Relaxed crystal structures

Gd2Yb5O8 (Cmmm), relaxed in r2SCAN:
{"group": "Cmmm", "cell": {"a": 9.605, "b": 6.753, "c": 6.824}, "sites": [["Gd", "2b", 0.5, 0, 0], ["Gd", "2c", 0.5, 0, 0.5], ["Yb", "2d", 0, 0, 0.5], ["Yb", "8m", 0.25, 0.25, 0.242], ["O", "4g", 0.2644, 0, 0], ["O", "4h", 0.2474, 0, 0.5], ["O", "8n", 0, 0.2629, 0.2619]]}

GdLuO3 (Pnma), relaxed in r2SCAN:
{"group": "Pnma", "cell": {"a": 5.964, "b": 3.311, "c": 12.843}, "sites": [["Lu", "4c", 0.7621, 0.25, 0.5501], ["Gd", "4c", 0.1749, 0.25, 0.1959], ["O", "4c", 0.0252, 0.25, 0.3957], ["O", "4c", 0.8627, 0.25, 0.9409], ["O", "4c", 0.1339, 0.25, 0.7842]]}

Gd2Hf4O11 (C222), relaxed in r2SCAN:
{"group": "C222", "cell": {"a": 15.704, "b": 5.183, "c": 5.19}, "sites": [["Hf", "8l", 0.085, 0.27, 0.2702], ["Gd", "4k", 0.25, 0.25, 0.7454], ["O", "2b", 0, 0.5, 0], ["O", "2c", 0.5, 0, 0.5], ["O", "2d", 0, 0, 0.5], ["O", "4e", 0.1097, 0, 0], ["O", "4e", 0.333, 0, 0], ["O", "4f", 0.1641, 0, 0.5], ["O", "4f", 0.3415, 0, 0.5]]}
